Relaxed structures from a DFT study of P on Si's site next to interstitial H in SiGe (F-43m); an ordered alloy

They can include metastable forms, forms that only their symmetry keeps from distorting, and reference structures, such as a clean host or a free molecule. Many lattices were held, and may come from another functional. Learned potentials proposed many of the starting structures, and made any amorphous part.

A supercell with the defect (108 Ge, 1 H, 1 P and 107 Si atoms), relaxed in r2SCAN:
217
Lattice="-0.0001 0 -16.6403 16.6402 0 0.0001 0 -16.6402 0" pbc="T T T"
Ge 16.581 -16.581 -16.577
Ge 8.318 -13.87 -16.639
Ge 13.85 -13.85 -16.638
Ge 0.001 -11.091 -16.637
Ge 5.548 -11.094 -16.638
Ge 2.776 -8.319 -16.637
Ge 13.87 -8.318 -16.639
Ge 0.021 -5.548 -16.618
Ge 11.094 -5.548 -16.638
Ge 8.319 -2.776 -16.637
Ge 5.548 -0.021 -16.618
Ge 11.091 -0.001 -16.637
Si 6.934 -15.257 -15.251
Si 12.478 -15.252 -15.254
Si 4.163 -12.48 -15.251
Si 9.705 -12.48 -15.255
Si 15.252 -12.478 -15.254
Si 1.388 -9.705 -15.252
Si 6.933 -9.705 -15.253
Si 12.48 -9.705 -15.255
Si 4.16 -6.928 -15.253
Si 9.705 -6.933 -15.253
Si 15.257 -6.934 -15.251
Si 6.928 -4.161 -15.253
Si 12.48 -4.163 -15.251
Si 1.425 -4.124 -15.29
Si 4.123 -1.425 -15.29
Si 9.705 -1.388 -15.252
Si 1.416 -15.256 -15.232
Si 15.256 -1.416 -15.232
Ge 13.87 -16.638 -13.869
Ge -0.002 -13.87 -13.869
Ge 5.549 -13.87 -13.865
Ge 11.091 -13.868 -13.865
Ge 2.775 -11.094 -13.866
Ge 8.32 -11.094 -13.866
Ge 13.868 -11.091 -13.865
Ge 0.002 -8.321 -13.863
Ge 5.546 -8.318 -13.868
Ge 11.094 -8.32 -13.866
Ge 2.769 -5.537 -13.877
Ge 8.318 -5.546 -13.868
Ge 13.87 -5.549 -13.865
Ge 0.021 -2.796 -13.866
Ge 5.537 -2.77 -13.877
Ge 11.094 -2.775 -13.866
Ge 2.795 -0.021 -13.866
Ge 8.321 -0.002 -13.863
Si 4.163 -15.257 -12.48
Si 9.706 -15.254 -12.479
Si 15.255 -15.255 -12.479
Si 1.387 -12.481 -12.482
Si 6.934 -12.48 -12.48
Si 12.479 -12.479 -12.482
Si 4.161 -9.705 -12.481
Si 9.706 -9.707 -12.48
Si 15.254 -9.706 -12.479
Si 1.389 -6.928 -12.486
Si 6.933 -6.933 -12.481
Si 12.48 -6.934 -12.48
Si 4.16 -4.161 -12.486
Si 9.705 -4.161 -12.48
Si 15.257 -4.163 -12.48
Si 1.388 -1.388 -12.481
Si 6.928 -1.389 -12.486
Si 12.481 -1.387 -12.482
Ge 2.775 -13.87 -11.096
Ge 8.322 -13.868 -11.092
Ge 13.866 -13.867 -11.096
Ge 0.001 -11.095 -11.094
Ge 5.548 -11.094 -11.094
Ge 11.094 -11.094 -11.093
Ge 2.773 -8.317 -11.097
Ge 8.32 -8.32 -11.093
Ge 13.868 -8.322 -11.092
Ge 0.002 -5.55 -11.093
Ge 5.545 -5.546 -11.096
Ge 11.094 -5.548 -11.093
Ge 2.776 -2.776 -11.095
Ge 8.317 -2.773 -11.097
Ge 13.87 -2.775 -11.096
Ge 0.003 -0.003 -11.093
Ge 5.55 -0.002 -11.093
Ge 11.095 -0.001 -11.094
Si 1.387 -15.254 -9.708
Si 6.934 -15.254 -9.707
Si 12.479 -15.253 -9.709
Si 4.159 -12.48 -9.708
Si 9.707 -12.48 -9.707
Si 15.253 -12.48 -9.709
Si 1.387 -9.703 -9.711
Si 6.933 -9.707 -9.707
Si 12.48 -9.707 -9.707
Si 4.161 -6.933 -9.708
Si 9.706 -6.933 -9.707
Si 15.254 -6.935 -9.707
Si 1.388 -4.161 -9.708
Si 6.933 -4.161 -9.708
Si 12.48 -4.159 -9.708
Si 4.161 -1.388 -9.708
Si 9.703 -1.387 -9.711
Si 15.253 -1.387 -9.708
Ge 0 -13.865 -8.324
Ge 5.549 -13.868 -8.322
Ge 11.094 -13.867 -8.319
Ge 2.773 -11.089 -8.325
Ge 8.321 -11.094 -8.32
Ge 13.867 -11.094 -8.32
Ge 0.001 -8.32 -8.319
Ge 5.548 -8.32 -8.32
Ge 11.094 -8.321 -8.32
Ge 2.775 -5.548 -8.32
Ge 8.32 -5.548 -8.32
Ge 13.868 -5.549 -8.322
Ge 0.001 -2.777 -8.322
Ge 5.548 -2.775 -8.32
Ge 11.089 -2.774 -8.325
Ge 2.777 -0.001 -8.322
Ge 8.32 -0.001 -8.319
Ge 13.865 -0.001 -8.323
Si 4.159 -15.252 -6.936
Si 9.704 -15.252 -6.934
Si 15.253 -15.253 -6.938
Si 1.384 -12.469 -6.944
Si 6.932 -12.479 -6.935
Si 12.481 -12.481 -6.933
Si 4.159 -9.705 -6.934
Si 9.707 -9.707 -6.934
Si 15.252 -9.705 -6.934
Si 1.387 -6.932 -6.933
Si 6.934 -6.934 -6.933
Si 12.479 -6.932 -6.935
Si 4.163 -4.163 -6.933
Si 9.705 -4.159 -6.934
Si 15.252 -4.16 -6.936
Si 1.386 -1.387 -6.938
Si 6.932 -1.387 -6.932
Si 12.469 -1.384 -6.944
Ge 2.775 -13.851 -5.563
Ge 2.774 -2.775 -5.551
Ge 13.85 -2.775 -5.563
Ge 0.001 -0.001 -5.553
Ge 8.317 -13.866 -5.547
Ge 13.869 -13.869 -5.545
Ge 0.001 -11.09 -5.549
Ge 5.549 -11.092 -5.546
Ge 11.094 -11.094 -5.546
Ge 2.775 -8.318 -5.543
Ge 8.322 -8.322 -5.546
Ge 13.866 -8.317 -5.547
Ge 5.549 -5.549 -5.544
Ge 11.091 -5.549 -5.546
Ge 16.638 -5.545 -5.544
Ge 8.318 -2.775 -5.543
Ge 5.545 0.001 -5.544
Ge 11.09 0 -5.549
Si 6.934 -15.255 -4.159
Si 12.476 -15.253 -4.161
Si 1.384 -15.227 -4.187
Si 4.159 -12.478 -4.162
Si 9.705 -12.479 -4.161
Si 15.253 -12.476 -4.161
Si 1.387 -9.706 -4.16
Si 6.934 -9.706 -4.159
Si 12.48 -9.705 -4.161
Si 4.163 -6.934 -4.156
Si 9.706 -6.934 -4.159
Si 15.255 -6.935 -4.158
Si 1.416 -4.182 -4.158
Si 6.934 -4.163 -4.156
Si 12.478 -4.159 -4.162
Si 4.181 -1.416 -4.158
Si 9.706 -1.387 -4.16
Si 15.226 -1.384 -4.187
Ge 2.836 -16.581 -2.832
Ge 0.001 -13.861 -2.773
Ge 5.545 -13.87 -2.775
Ge 11.09 -13.865 -2.773
Ge 2.777 -11.091 -2.772
Ge 8.32 -11.095 -2.772
Ge 13.866 -11.09 -2.773
Ge 0.003 -8.32 -2.77
Ge 5.55 -8.321 -2.771
Ge 11.095 -8.32 -2.772
Ge 8.321 -5.55 -2.771
Ge 2.795 -5.548 -2.753
Ge 13.87 -5.545 -2.775
Ge 5.548 -2.796 -2.753
Ge 11.091 -2.777 -2.772
Ge 16.581 -2.836 -2.832
Ge 8.32 -0.003 -2.77
Ge 13.861 -0.001 -2.772
H 0.218 -0.218 -2.555
P 1.075 -1.076 -1.698
Si 4.182 -15.256 -1.357
Si 9.706 -15.253 -1.386
Si 15.226 -15.226 -1.389
Si 1.386 -12.476 -1.387
Si 6.932 -12.481 -1.386
Si 12.47 -12.469 -1.39
Si 4.161 -9.705 -1.385
Si 9.703 -9.703 -1.387
Si 15.254 -9.706 -1.386
Si 1.388 -6.932 -1.385
Si 6.928 -6.928 -1.384
Si 12.481 -6.932 -1.386
Si 9.705 -4.161 -1.385
Si 15.255 -4.182 -1.357
Si 6.932 -1.388 -1.385
Si 12.476 -1.386 -1.387
Si 4.124 -4.124 -1.348
Ge 2.65 -2.65 -0.124
Ge 2.775 -13.863 0.001
Ge 11.089 -11.089 0
Ge 8.317 -8.317 0
Ge 5.537 -5.537 -0.004
Ge 13.863 -2.774 0.001
